Relaxed structures from a DFT study of AlMe2(OiPr) adsorbed on a free monolayer of h-BN

They can include metastable forms and reference structures, such as a clean host or a free molecule. Learned potentials proposed many of the starting structures, and made any amorphous part.

A slab (AlB25C5H13N25O), relaxed in r2SCAN+rVV10 with the first atom held:
70
Lattice="12.5026 0 0 -6.2513 10.8276 0 0 0 24" pbc="T T F"
B 0 1.444 5.028
N 1.249 0.715 4.918
N 3.749 0.715 4.877
N 6.25 0.715 4.88
N 8.75 0.715 4.924
B 2.497 1.437 4.912
B 4.999 1.437 4.883
B 7.502 1.437 4.918
N 2.495 2.88 4.946
N 4.999 2.881 4.898
B 3.746 3.6 4.921
B 6.253 3.6 4.923
N 3.746 5.045 4.929
N 6.252 5.045 4.931
B 5 5.766 4.92
N 2.497 7.209 4.92
N 4.999 7.21 4.913
N 7.502 7.209 4.921
B -3.755 7.935 4.907
B -1.252 7.938 4.925
B 1.252 7.935 4.907
B 3.749 7.933 4.91
B 6.25 7.933 4.909
N -3.753 9.376 4.876
N -1.252 9.377 4.875
N 1.249 9.376 4.876
N 3.749 9.376 4.91
N 6.25 9.376 4.908
B -5.004 10.101 4.894
B -2.504 10.1 4.872
B 0 10.1 4.873
B 2.501 10.101 4.896
B 4.999 10.102 4.936
N 11.251 0.713 5.013
B 9.998 1.444 5.035
N 7.503 2.88 4.953
N 1.241 5.045 5.049
B 2.495 5.765 4.957
B 7.504 5.765 4.961
N -2.502 7.212 4.95
N -0.002 7.212 4.951
B 1.236 3.59 5.063
B 8.762 3.589 5.076
N 8.758 5.045 5.057
B -2.514 5.783 5.131
B 0.011 5.783 5.128
N 0.007 2.869 5.181
N 9.991 2.868 5.198
N -1.251 5.103 5.476
B -1.25 3.544 5.631
O -1.248 3.557 7.269
H 10.935 1.558 7.491
Al -1.241 5.334 7.553
H 0.878 1.998 7.701
H 1.331 5.517 7.888
H 8.694 5.556 7.9
H -3.035 7.138 7.968
H 0.576 7.105 8.005
C -1.211 2.39 8.106
C 0.444 6.045 8.244
C -2.913 6.084 8.237
C 0.214 2.124 8.556
H 9.331 2.808 8.905
H 0.255 1.217 9.163
H 0.582 2.958 9.159
C 10.338 2.597 9.266
H -2.908 6.047 9.332
H 0.447 5.979 9.339
H 10.306 1.706 9.896
H -1.836 3.435 9.889

A slab (AlB25C5H13N25O), relaxed in r2SCAN+rVV10 with the first atom held:
70
Lattice="12.5026 0 0 -6.2513 10.8276 0 0 0 24" pbc="T T F"
B 0 1.444 5.028
N 1.25 0.723 5.016
N 3.751 0.722 5.006
N 6.252 0.723 4.991
N 8.753 0.724 4.971
N 11.253 0.723 4.994
B 2.5 1.444 5.015
B 5.001 1.444 4.998
B 7.502 1.444 4.98
B 10.004 1.445 4.98
N 2.499 2.889 5.013
N 5.001 2.889 4.994
N 7.502 2.889 4.982
N 10.003 2.89 4.989
B 1.249 3.609 5.033
B 3.75 3.611 4.998
B 6.251 3.61 4.993
B 8.753 3.608 5.013
N 1.248 5.054 5
N 3.75 5.054 4.987
N 6.252 5.054 4.999
B 2.5 5.776 4.993
B 5 5.776 4.995
B 7.5 5.776 5.019
N -2.5 7.217 5.012
N 2.5 7.219 5.002
N 5.001 7.219 4.998
N 7.502 7.219 5.011
B -3.752 7.941 5.005
B -1.251 7.942 5.031
B 1.252 7.942 5.016
B 3.751 7.942 5
B 6.251 7.942 5.005
N -3.751 9.384 5
N -1.25 9.383 5.012
N 1.25 9.385 5
N 3.751 9.385 4.994
N 6.251 9.385 5.002
B -5.001 10.107 5.007
B -2.501 10.106 5.007
B 0 10.107 5.003
B 2.502 10.107 4.989
B 5.001 10.107 4.997
N -0.001 2.889 5.063
B -1.253 3.592 5.137
N 8.754 5.054 5.053
B -2.511 5.784 5.12
B 0.013 5.78 5.113
N 0 7.218 5.052
N -1.249 5.055 5.304
H 8.883 2.719 7.469
H 10.518 0.844 7.676
H 1.133 6.199 7.736
H 1.296 4.44 7.828
Al -1.221 5.059 7.76
H -3.463 6.426 7.772
H -2.071 7.507 7.85
O -1.741 3.433 7.894
C 0.682 5.289 8.139
C -2.45 6.532 8.168
C 9.62 2.712 8.29
C 10.022 1.268 8.551
H 9.151 0.654 8.791
H 0.774 5.357 9.23
H 8.637 4.355 9.303
H -2.546 6.581 9.26
H 10.721 1.225 9.39
C 8.962 3.335 9.512
H 8.09 2.756 9.823
H 9.672 3.36 10.344

A slab (AlB25C5H13N25O), relaxed in r2SCAN+rVV10 with the first atom held:
70
Lattice="12.5026 0 0 -6.2513 10.8276 0 0 0 24" pbc="T T F"
B 0 1.444 5.028
N 1.249 0.724 4.99
N 3.749 0.725 4.967
N 6.25 0.724 4.995
N 8.752 0.724 5.006
N 11.252 0.724 5.014
B 2.5 1.446 4.988
B 5 1.446 4.993
B 7.501 1.446 5.007
B 10.002 1.446 5.019
N 2.498 2.89 5.018
N 4.999 2.89 5.019
N 7.501 2.89 5.012
N 10.003 2.89 5.025
B -1.251 3.612 5.042
B 3.749 3.611 5.046
B 6.25 3.612 5.018
B 8.751 3.612 5.012
N -1.249 5.055 5.002
N 6.25 5.055 5.013
N 8.752 5.055 4.998
B -2.502 5.777 4.995
B 5.001 5.777 5.02
B 7.501 5.777 5.002
N -2.501 7.22 4.996
N -0.001 7.22 5.032
N 2.499 7.219 4.977
N 5 7.22 4.998
N 7.501 7.221 4.995
B -3.752 7.943 4.991
B -1.253 7.944 5.003
B 1.251 7.943 5.004
B 3.751 7.943 4.982
B 6.251 7.942 4.995
N -3.752 9.386 4.982
N -1.251 9.386 4.986
N 1.25 9.385 4.993
N 3.75 9.386 4.982
N 6.25 9.386 4.99
B -5.002 10.107 4.986
B -2.502 10.109 4.977
B -0.001 10.108 4.993
B 2.5 10.108 4.994
B 5 10.107 4.995
N 0.002 2.891 5.079
B 1.254 3.6 5.126
N 3.749 5.056 5.053
B -0.012 5.782 5.092
B 2.51 5.786 5.093
N 1.249 5.06 5.262
H 1.361 1.884 7.493
H 3.86 1.806 7.632
H 3.352 6.695 7.743
H -1.214 4.316 7.827
Al 1.259 5.16 7.837
H -1.171 6.08 7.775
H 1.888 7.688 7.78
O 2.139 3.711 8.02
C 2.337 6.759 8.142
C -0.669 5.196 8.179
C 1.895 2.359 8.332
C 3.231 1.655 8.511
H 3.094 0.582 8.663
H 2.438 6.864 9.229
H -0.806 5.234 9.267
H 3.755 2.068 9.376
H 0.059 2.708 9.429
C 1.027 2.228 9.576
H 0.853 1.178 9.821
H 1.525 2.702 10.426

A slab (AlB25C5H13N25O), relaxed in r2SCAN+rVV10 with the first atom held:
70
Lattice="12.5026 0 0 -6.2513 10.8276 0 0 0 24" pbc="T T F"
B 0 1.444 5.028
N 1.25 0.721 5.03
N 8.752 0.722 5.048
N 11.253 0.722 5.016
B 10.002 1.444 5.041
N -2.501 7.218 5.047
N 0 7.217 5.029
N 7.501 7.218 5.049
B -3.751 7.94 5.045
B -1.251 7.94 5.031
B 6.251 7.94 5.049
N -3.751 9.384 5.037
N -1.251 9.384 5.031
N 1.25 9.383 5.05
N 3.75 9.384 5.046
N 6.251 9.384 5.035
B -5.001 10.105 5.032
B -2.501 10.105 5.041
B -0.001 10.106 5.046
B 5.001 10.107 5.032
N 3.75 0.722 5.058
N 6.25 0.722 5.058
B 2.499 1.442 5.069
B 5 1.444 5.068
B 7.501 1.444 5.06
N 0.001 2.888 5.053
N 2.497 2.888 5.123
N 4.998 2.888 5.078
N 7.501 2.888 5.064
N 10.003 2.888 5.061
B -1.25 3.609 5.087
B 3.75 3.61 5.096
B 6.251 3.61 5.067
B 8.752 3.609 5.066
N -1.25 5.054 5.095
N 3.748 5.053 5.065
N 6.25 5.053 5.056
N 8.751 5.053 5.062
B -2.502 5.775 5.067
B -0.012 5.783 5.142
B 5.001 5.775 5.057
B 7.501 5.775 5.056
N 2.5 7.217 5.096
N 5 7.218 5.059
B 1.248 7.941 5.062
B 3.752 7.941 5.066
B 2.5 10.106 5.05
B 1.245 3.597 5.168
B 2.511 5.779 5.153
N 1.248 5.056 5.316
H 0.845 1.846 7.559
H 10.851 1.973 7.671
H -0.796 6.788 7.811
H 0.725 7.692 7.82
H 3.61 4.125 7.881
Al 1.197 5.127 7.881
H 3.68 5.888 7.879
O 0.213 3.741 8.039
C 0.228 6.793 8.192
C 3.118 5.028 8.252
C 0.344 2.382 8.382
C 11.456 1.793 8.561
H 11.502 0.717 8.741
H 3.242 5.027 9.341
H 0.151 6.908 9.281
H 10.958 2.27 9.409
H 2.192 2.601 9.492
C 1.185 2.207 9.639
H 1.268 1.153 9.91
H 0.721 2.741 10.472

The free adsorbate (AlC5H13O), relaxed in r2SCAN+rVV10:
20
AlC5H13O
Al -0.328 1.274 -0.385
C 1.461 1.848 0.138
H 1.575 2.934 0.1
H 2.23 1.414 -0.508
H 1.706 1.531 1.156
C -1.73 2.516 -0.899
H -1.42 3.145 -1.739
H -1.968 3.204 -0.082
H -2.652 2.009 -1.184
C -0.739 -2.087 1.234
C -0.264 -1.647 -0.142
C 1.251 -1.708 -0.259
O -0.763 -0.359 -0.42
H -0.438 -3.116 1.442
H -1.825 -2.022 1.298
H -0.307 -1.441 2.003
H -0.696 -2.325 -0.891
H 1.576 -1.366 -1.243
H 1.72 -1.075 0.498
H 1.609 -2.73 -0.117
